Relaxed structures: I41/a AgTcO4(001) on P-1 HfZrO4(001) [baddeleyite (001)]

1 cell of AgTcO4(001) on 1 of HfZrO4(001), with [010] along [100]; the film is strained by −0.6% and −2.1% in the plane and +1.7% along its normal. The learned potential PET-MAD placed the film on the substrate, for up to three pairs of terminations. DFT then relaxed up to 6 Å on each side of the interface, with the rest of the substrate held and the rest of the film rigid, and the same atoms of each slab alone.

The interface (8 Ag, 8 Hf, 64 O, 8 Tc and 8 Zr atoms), relaxed in r2SCAN+rVV10:
96
Lattice="5.1182 0 0 0.0125 5.1936 0 0 0 57.6" pbc="T T F"
O 2.811 3.72 6.862
O 5.106 1.075 7.205
Zr 1.569 5.01 7.758
Hf 3.939 2.479 8.039
O 0.357 3.677 8.521
O 2.361 1.356 8.928
O 2.75 3.999 9.432
O 4.689 1.725 9.969
Hf 1.266 2.856 10.344
Zr 3.507 0.26 10.725
O 0.067 4.308 11.089
O 1.918 1.36 11.685
O 2.393 3.861 11.994
O 4.216 0.894 12.68
Zr 0.838 4.999 12.955
Hf 3.048 2.41 13.383
O 4.775 3.48 13.66
O 1.483 1.296 14.364
O 1.979 3.943 14.58
O 3.805 1.758 15.284
Hf 0.415 2.828 15.561
Zr 2.624 0.239 15.989
O 4.364 4.344 16.264
O 1.045 1.368 16.976
O 1.555 3.859 17.192
O 3.354 0.883 17.904
Zr 5.094 4.988 18.179
Hf 2.185 2.399 18.607
O 3.913 3.469 18.884
O 0.621 1.284 19.588
O 1.117 3.932 19.804
O 2.943 1.747 20.507
Hf 4.67 2.817 20.785
Zr 1.762 0.228 21.212
O 3.502 4.333 21.488
O 0.194 1.361 22.188
O 0.69 3.861 22.455
O 2.523 0.909 23.093
Zr 4.229 4.982 23.423
Hf 1.324 2.371 23.83
O 3.026 3.507 24.163
O 4.936 1.243 24.776
O 0.25 3.897 25.143
O 2.188 1.613 25.662
Hf 3.762 2.828 26.062
Zr 0.979 0.221 26.447
O 2.607 4.195 26.91
O 4.689 1.505 27.349
O 0.048 3.917 27.912
O 1.778 1.248 28.33
Tc 0.716 2.547 28.887
Ag 3.421 5.104 29.113
O 1.852 3.394 29.867
O 4.651 1.97 29.983
O 1.978 0.794 31.104
O 4.64 4.536 31.063
Tc 0.743 0.053 32.044
Ag 3.292 2.662 31.961
O 0.007 1.284 33.005
O 1.487 3.988 32.979
O 2.597 1.295 33.998
O 4.033 3.997 33.991
Ag 0.755 2.644 34.938
Tc 3.308 0.047 34.954
O 4.548 0.761 35.915
O 2.08 4.527 35.915
O 2.075 1.93 36.895
O 4.556 3.359 36.892
Ag 0.751 0.049 37.873
Tc 3.316 2.646 37.855
O 4.029 1.403 38.818
O 2.604 3.889 38.816
O 1.468 1.4 39.812
O 0.044 3.892 39.818
Ag 3.308 0.047 40.758
Tc 0.756 2.644 40.774
O 4.633 1.93 41.735
O 1.996 3.358 41.736
O 1.991 0.763 42.713
O 4.64 4.527 42.716
Tc 0.751 0.049 43.675
Ag 3.316 2.645 43.693
O 0.038 1.292 44.637
O 1.476 4 44.638
O 2.555 1.263 45.688
O 4.074 4.024 45.686
Tc 3.308 0.046 46.651
Ag 0.752 2.641 46.687
O 4.529 0.825 47.591
O 2.095 4.465 47.59
O 2.122 1.816 48.714
O 4.502 3.472 48.709
Ag 0.748 0.044 49.574
Tc 3.314 2.643 49.665
O 4.159 1.496 50.615
O 2.47 3.792 50.615

The strained slab of I41/a AgTcO4(001) alone (8 Ag, 32 O and 8 Tc atoms), relaxed in r2SCAN+rVV10:
48
Lattice="5.1182 0 0 0.0125 5.1936 0 0 0 35.84" pbc="T T F"
O 1.68 1.586 6.643
O 0.049 3.893 6.643
Tc 0.865 2.74 7.609
Ag 3.418 0.143 7.704
O 4.774 1.929 8.556
O 2.073 3.551 8.556
O 2.076 0.915 9.639
O 4.772 4.566 9.64
Tc 0.858 0.145 10.593
Ag 3.423 2.741 10.585
O 0.114 1.364 11.56
O 1.617 4.122 11.562
O 2.707 1.393 12.603
O 4.143 4.094 12.596
Ag 0.865 2.741 13.542
Tc 3.418 0.144 13.558
O 4.658 0.858 14.52
O 2.19 4.624 14.52
O 2.185 2.028 15.5
O 4.666 3.457 15.497
Ag 0.86 0.146 16.477
Tc 3.426 2.743 16.459
O 4.139 1.501 17.422
O 2.714 3.986 17.421
O 1.578 1.498 18.416
O 0.154 3.99 18.423
Ag 3.418 0.145 19.362
Tc 0.865 2.741 19.378
O 4.743 2.028 20.34
O 2.105 3.455 20.34
O 2.1 0.86 21.317
O 4.75 4.624 21.32
Tc 0.86 0.146 22.28
Ag 3.426 2.743 22.298
O 0.148 1.39 23.241
O 1.586 4.097 23.242
O 2.665 1.361 24.293
O 4.184 4.122 24.29
Tc 3.417 0.143 25.255
Ag 0.861 2.738 25.292
O 4.639 0.922 26.195
O 2.204 4.562 26.194
O 2.231 1.913 27.318
O 4.612 3.569 27.314
Ag 0.858 0.141 28.179
Tc 3.423 2.741 28.27
O 4.269 1.594 29.22
O 2.579 3.889 29.219

The interface (8 Ag, 8 Hf, 64 O, 8 Tc and 8 Zr atoms), relaxed in r2SCAN+rVV10:
96
Lattice="5.1182 0 0 0.0125 5.1936 0 0 0 57.6" pbc="T T F"
O 3.239 4.133 6.733
O 0.469 1.612 7.053
Hf 2.005 2.866 7.657
Zr 4.379 0.219 7.861
O 0.769 4.178 8.397
O 2.803 1.336 8.793
O 3.156 3.843 9.315
O 5.11 0.973 9.832
Zr 1.675 5.004 10.226
Hf 3.931 2.415 10.609
O 0.477 3.546 10.973
O 2.356 1.329 11.559
O 2.816 3.974 11.876
O 4.668 1.769 12.547
Hf 1.277 2.839 12.824
Zr 3.487 0.25 13.252
O 0.108 4.355 13.527
O 1.907 1.379 14.24
O 2.418 3.871 14.456
O 4.216 0.894 15.168
Zr 0.838 4.999 15.443
Hf 3.048 2.41 15.871
O 4.775 3.48 16.148
O 1.483 1.296 16.852
O 1.979 3.943 17.067
O 3.805 1.758 17.771
Hf 0.415 2.828 18.048
Zr 2.624 0.239 18.476
O 4.364 4.344 18.751
O 1.045 1.368 19.463
O 1.555 3.859 19.679
O 3.354 0.883 20.392
Zr 5.094 4.988 20.667
Hf 2.185 2.399 21.095
O 3.913 3.469 21.372
O 0.63 1.275 22.056
O 1.108 3.923 22.337
O 2.958 1.724 22.972
Hf 4.648 2.827 23.296
Zr 1.76 0.241 23.698
O 3.483 4.313 24.023
O 0.251 1.392 24.632
O 0.672 3.887 25.055
O 2.59 0.999 25.563
Zr 4.174 4.987 25.988
Hf 1.372 2.364 26.283
O 3.028 3.584 26.765
O 5.117 1.154 27.193
O 0.701 3.809 28.03
O 2.338 1.656 28.508
Tc 1.727 3.091 29.241
Ag 4.437 0.67 29.25
O 2.971 4.095 29.882
O 0.671 2.61 30.512
O 0.586 0.011 31.162
O 3.067 1.459 31.267
Tc 1.805 0.696 32.175
Ag 4.342 3.316 32.219
O 2.523 4.59 33.071
O 1.068 1.846 33.226
O 3.634 1.879 34.188
O 5.07 4.581 34.181
Tc 4.346 0.631 35.143
Ag 1.792 3.228 35.127
O 0.467 1.345 36.105
O 3.118 5.111 36.105
O 3.112 2.514 37.085
O 0.475 3.943 37.082
Tc 4.353 3.229 38.044
Ag 1.788 0.632 38.063
O 5.066 1.987 39.007
O 3.641 4.473 39.006
O 2.505 1.984 40.001
O 1.081 4.476 40.008
Ag 4.345 0.631 40.947
Tc 1.793 3.228 40.963
O 0.552 2.514 41.925
O 3.033 3.941 41.925
O 3.028 1.347 42.902
O 0.559 5.111 42.905
Tc 1.788 0.632 43.865
Ag 4.353 3.229 43.883
O 1.075 1.876 44.826
O 2.513 4.584 44.827
O 3.592 1.847 45.878
O 5.111 4.608 45.875
Tc 4.345 0.63 46.84
Ag 1.789 3.225 46.877
O 0.448 1.408 47.781
O 3.132 5.049 47.779
O 3.159 2.4 48.903
O 0.421 4.055 48.899
Ag 1.785 0.628 49.764
Tc 4.351 3.227 49.855
O 0.078 2.08 50.805
O 3.507 4.376 50.804
